Relaxed surfaces of TiNb3C4 (Cmmm)

Miller indices refer to the conventional cell with roughly a = 6.3 Å, b = 9.0 Å, c = 3.2 Å. A slab's termination, or an adsorbate's site, needn't be the most stable one. Unless it was free, the lattice is the bulk crystal's, which may come from another functional.

A (201) slab (16 C, 12 Nb and 4 Ti atoms), relaxed in RPBE:
32
Lattice="6.3222 0 0 0.0019 6.3222 0 0 0 21.5218" pbc="T T F"
C 1.585 1.585 7.391
C 4.734 1.587 7.374
C 1.588 4.734 7.374
C 4.737 4.735 7.366
Nb 0.005 0.005 7.546
Nb 3.156 0.003 7.537
Nb 0.004 3.156 7.537
Ti 3.157 3.156 7.54
C 0.015 0.015 9.618
C 3.143 0.016 9.594
C 0.017 3.143 9.594
C 3.142 3.141 9.596
Ti 1.593 1.592 9.698
Nb 4.727 1.594 9.699
Nb 1.595 4.727 9.699
Nb 4.73 4.728 9.691
Nb 3.174 3.173 11.83
Nb 6.308 3.174 11.822
Nb 3.176 6.308 11.822
Ti 6.311 6.309 11.823
C 1.565 1.564 11.904
C 4.759 1.563 11.928
C 1.564 4.758 11.928
C 4.761 4.76 11.926
Nb 1.574 1.574 13.976
Nb 4.745 1.575 13.985
Nb 1.577 4.745 13.985
Ti 4.746 4.745 13.982
C 6.315 3.167 14.148
C 3.169 6.314 14.148
C 6.318 6.317 14.13
C 3.167 3.166 14.155

A (201) slab with H added as an adsorbate (16 C, 1 H, 12 Nb and 4 Ti atoms), relaxed in RPBE with the first 16 atoms held:
33
Lattice="6.3222 0 0 0.0019 6.3222 0 0 0 21.5218" pbc="T T F"
C 1.585 1.585 6.141
C 4.734 1.587 6.124
C 1.588 4.734 6.124
C 4.737 4.735 6.116
Nb 0.005 0.005 6.296
Nb 3.156 0.003 6.287
Nb 0.004 3.156 6.287
Ti 3.157 3.156 6.29
C 3.143 0.016 8.344
C 0.017 3.143 8.344
C 3.142 3.141 8.346
C 0.015 0.015 8.368
Ti 1.593 1.592 8.448
Nb 4.727 1.594 8.449
Nb 1.595 4.727 8.449
Nb 4.73 4.728 8.441
Ti 6.317 6.316 10.546
C 1.567 1.567 10.64
Nb 3.177 3.176 10.58
Nb 6.31 3.174 10.568
Nb 3.176 6.31 10.568
C 4.763 1.557 10.667
C 1.558 4.763 10.667
C 4.762 4.761 10.67
Nb 4.777 1.529 12.714
Nb 1.575 1.574 12.708
Nb 1.529 4.778 12.714
Ti 4.769 4.767 12.706
C 6.311 3.165 12.889
C 3.167 6.31 12.888
C 6.319 6.318 12.897
C 3.162 3.157 13.063
H 3.465 3.494 14.098

A (201) slab with OH added as an adsorbate (16 C, 1 H, 12 Nb, 1 O and 4 Ti atoms), relaxed in RPBE with the first 16 atoms held:
34
Lattice="6.3222 0 0 0.0019 6.3222 0 0 0 21.5218" pbc="T T F"
C 1.585 1.585 6.141
C 4.734 1.587 6.124
C 1.588 4.734 6.124
C 4.737 4.735 6.116
Nb 0.005 0.005 6.296
Nb 3.156 0.003 6.287
Nb 0.004 3.156 6.287
Ti 3.157 3.156 6.29
C 3.143 0.016 8.344
C 0.017 3.143 8.344
C 3.142 3.141 8.346
C 0.015 0.015 8.368
Ti 1.593 1.592 8.448
Nb 4.727 1.594 8.449
Nb 1.595 4.727 8.449
Nb 4.73 4.728 8.441
Ti 0.026 0.026 10.592
Nb 3.144 0.022 10.586
Nb 0.023 3.143 10.586
Nb 3.142 3.141 10.59
C 1.568 1.567 10.658
C 4.762 1.562 10.674
C 1.564 4.762 10.675
C 4.76 4.759 10.656
Nb 4.75 1.575 12.737
Nb 1.576 4.749 12.737
Ti 4.749 4.748 12.696
C 3.177 3.176 12.891
C 6.305 3.185 12.869
C 3.186 6.305 12.869
C 6.313 6.31 12.87
Nb 1.584 1.585 13.046
O 1.577 1.578 15.019
H 1.004 1.009 15.552

A (201) slab with OH added as an adsorbate (16 C, 1 H, 12 Nb, 1 O and 4 Ti atoms), relaxed in RPBE with the first 16 atoms held:
34
Lattice="6.3222 0 0 0.0019 6.3222 0 0 0 21.5218" pbc="T T F"
C 1.585 1.585 6.141
C 4.734 1.587 6.124
C 1.588 4.734 6.124
C 4.737 4.735 6.116
Nb 0.005 0.005 6.296
Nb 3.156 0.003 6.287
Nb 0.004 3.156 6.287
Ti 3.157 3.156 6.29
C 3.143 0.016 8.344
C 0.017 3.143 8.344
C 3.142 3.141 8.346
C 0.015 0.015 8.368
Ti 1.593 1.592 8.448
Nb 4.727 1.594 8.449
Nb 1.595 4.727 8.449
Nb 4.73 4.728 8.441
C 1.566 1.566 10.643
Nb 3.193 3.193 10.587
Nb 6.282 3.201 10.583
Nb 3.203 6.281 10.584
Ti 6.288 6.287 10.587
C 4.76 1.563 10.675
C 1.564 4.76 10.675
C 4.761 4.759 10.702
Nb 1.571 1.57 12.701
Nb 4.743 1.579 12.738
Nb 1.58 4.743 12.738
C 0.007 0.007 12.882
C 3.15 0.008 12.878
C 0.009 3.15 12.878
C 3.154 3.154 12.895
Ti 4.746 4.745 13.108
O 4.746 4.747 14.984
H 5.319 5.308 15.526

A (201) slab with Cl added as an adsorbate (16 C, 1 Cl, 12 Nb and 4 Ti atoms), relaxed in RPBE with the first 16 atoms held:
33
Lattice="6.3222 0 0 0.0019 6.3222 0 0 0 21.5218" pbc="T T F"
C 1.585 1.585 6.141
C 4.734 1.587 6.124
C 1.588 4.734 6.124
C 4.737 4.735 6.116
Nb 0.005 0.005 6.296
Nb 3.156 0.003 6.287
Nb 0.004 3.156 6.287
Ti 3.157 3.156 6.29
C 3.143 0.016 8.344
C 0.017 3.143 8.344
C 3.142 3.141 8.346
C 0.015 0.015 8.368
Ti 1.593 1.592 8.448
Nb 4.727 1.594 8.449
Nb 1.595 4.727 8.449
Nb 4.73 4.728 8.441
Ti 0.016 0.016 10.59
Nb 3.142 0.019 10.588
Nb 0.02 3.142 10.587
Nb 3.148 3.147 10.593
C 1.565 1.564 10.66
C 4.76 1.561 10.675
C 1.563 4.76 10.675
C 4.758 4.757 10.656
Nb 4.748 1.574 12.743
Nb 1.574 4.748 12.743
Ti 4.747 4.746 12.702
C 6.308 6.306 12.845
C 3.179 3.178 12.872
C 6.306 3.179 12.866
C 3.181 6.305 12.866
Nb 1.58 1.58 12.96
Cl 1.568 1.568 15.385

A (201) slab with Cl added as an adsorbate (16 C, 1 Cl, 12 Nb and 4 Ti atoms), relaxed in RPBE with the first 16 atoms held:
33
Lattice="6.3222 0 0 0.0019 6.3222 0 0 0 21.5218" pbc="T T F"
C 1.585 1.585 6.141
C 4.734 1.587 6.124
C 1.588 4.734 6.124
C 4.737 4.735 6.116
Nb 0.005 0.005 6.296
Nb 3.156 0.003 6.287
Nb 0.004 3.156 6.287
Ti 3.157 3.156 6.29
C 3.143 0.016 8.344
C 0.017 3.143 8.344
C 3.142 3.141 8.346
C 0.015 0.015 8.368
Ti 1.593 1.592 8.448
Nb 4.727 1.594 8.449
Nb 1.595 4.727 8.449
Nb 4.73 4.728 8.441
C 1.567 1.566 10.64
Nb 3.188 3.187 10.589
Nb 6.284 3.197 10.583
Nb 3.199 6.283 10.583
Ti 6.294 6.292 10.586
C 4.76 1.562 10.674
C 1.563 4.759 10.674
C 4.76 4.759 10.705
Nb 1.573 1.573 12.704
Nb 4.745 1.573 12.743
Nb 1.574 4.745 12.743
C 0.007 0.007 12.851
C 3.152 0.004 12.87
C 3.151 3.15 12.876
C 0.005 3.152 12.87
Ti 4.743 4.742 13
Cl 4.754 4.75 15.338

A (201) slab with O added as an adsorbate (16 C, 12 Nb, 1 O and 4 Ti atoms), relaxed in RPBE with the first 16 atoms held:
33
Lattice="6.3222 0 0 0.0019 6.3222 0 0 0 21.5218" pbc="T T F"
C 1.585 1.585 6.141
C 4.734 1.587 6.124
C 1.588 4.734 6.124
C 4.737 4.735 6.116
Nb 0.005 0.005 6.296
Nb 3.156 0.003 6.287
Nb 0.004 3.156 6.287
Ti 3.157 3.156 6.29
C 3.143 0.016 8.344
C 0.017 3.143 8.344
C 3.142 3.141 8.346
C 0.015 0.015 8.368
Ti 1.593 1.592 8.448
Nb 4.727 1.594 8.449
Nb 1.595 4.727 8.449
Nb 4.73 4.728 8.441
Ti 0.023 0.022 10.6
Nb 3.14 0.022 10.596
C 1.57 1.569 10.607
Nb 0.023 3.14 10.596
Nb 3.141 3.14 10.601
C 4.76 1.561 10.681
C 1.563 4.759 10.681
C 4.757 4.755 10.669
Ti 4.749 4.748 12.74
Nb 4.75 1.573 12.757
Nb 1.575 4.75 12.757
C 3.187 3.186 12.892
C 6.304 3.183 12.889
C 3.185 6.303 12.889
C 6.303 6.3 12.879
Nb 1.582 1.581 13.354
O 1.578 1.576 15.081

A (201) slab with O added as an adsorbate (16 C, 12 Nb, 1 O and 4 Ti atoms), relaxed in RPBE with the first 16 atoms held:
33
Lattice="6.3222 0 0 0.0019 6.3222 0 0 0 21.5218" pbc="T T F"
C 1.585 1.585 6.141
C 4.734 1.587 6.124
C 1.588 4.734 6.124
C 4.737 4.735 6.116
Nb 0.005 0.005 6.296
Nb 3.156 0.003 6.287
Nb 0.004 3.156 6.287
Ti 3.157 3.156 6.29
C 3.143 0.016 8.344
C 0.017 3.143 8.344
C 3.142 3.141 8.346
C 0.015 0.015 8.368
Ti 1.593 1.592 8.448
Nb 4.727 1.594 8.449
Nb 1.595 4.727 8.449
Nb 4.73 4.728 8.441
C 1.569 1.566 10.631
Nb 3.189 3.171 10.58
Nb 6.296 3.173 10.585
Nb 3.193 6.311 10.578
Ti 6.312 6.313 10.553
C 4.762 1.556 10.679
C 1.566 4.758 10.655
C 4.761 4.762 10.677
Nb 1.55 1.564 12.696
Nb 1.531 4.764 12.705
Nb 4.776 1.531 12.777
C 0.043 3.157 12.81
Ti 4.754 4.772 12.772
C 3.163 6.314 12.936
C 6.288 6.318 12.883
C 3.077 3.183 13.134
O 4.044 3.195 14.09

A (201) slab (16 C, 12 Nb and 4 Ti atoms), relaxed in RPBE with the first 16 atoms held:
32
Lattice="6.3222 0 0 0.0019 6.3222 0 0 0 21.5218" pbc="T T F"
C 1.585 1.585 6.141
C 4.734 1.587 6.124
C 1.588 4.734 6.124
C 4.737 4.735 6.116
Nb 0.005 0.005 6.296
Nb 3.156 0.003 6.287
Nb 0.004 3.156 6.287
Ti 3.157 3.156 6.29
C 3.143 0.016 8.344
C 0.017 3.143 8.344
C 3.142 3.141 8.346
C 0.015 0.015 8.368
Ti 1.593 1.592 8.448
Nb 4.727 1.594 8.449
Nb 1.595 4.727 8.449
Nb 4.73 4.728 8.441
Nb 3.174 3.173 10.581
Nb 6.31 3.173 10.575
Nb 3.175 6.309 10.575
Ti 6.31 6.308 10.571
C 1.564 1.563 10.65
C 4.76 1.562 10.675
C 1.563 4.759 10.675
C 4.762 4.76 10.675
Nb 1.575 1.574 12.721
Nb 4.746 1.575 12.736
Nb 1.577 4.745 12.736
Ti 4.747 4.745 12.73
C 3.167 3.166 12.906
C 6.315 3.167 12.894
C 3.169 6.314 12.894
C 6.319 6.317 12.882
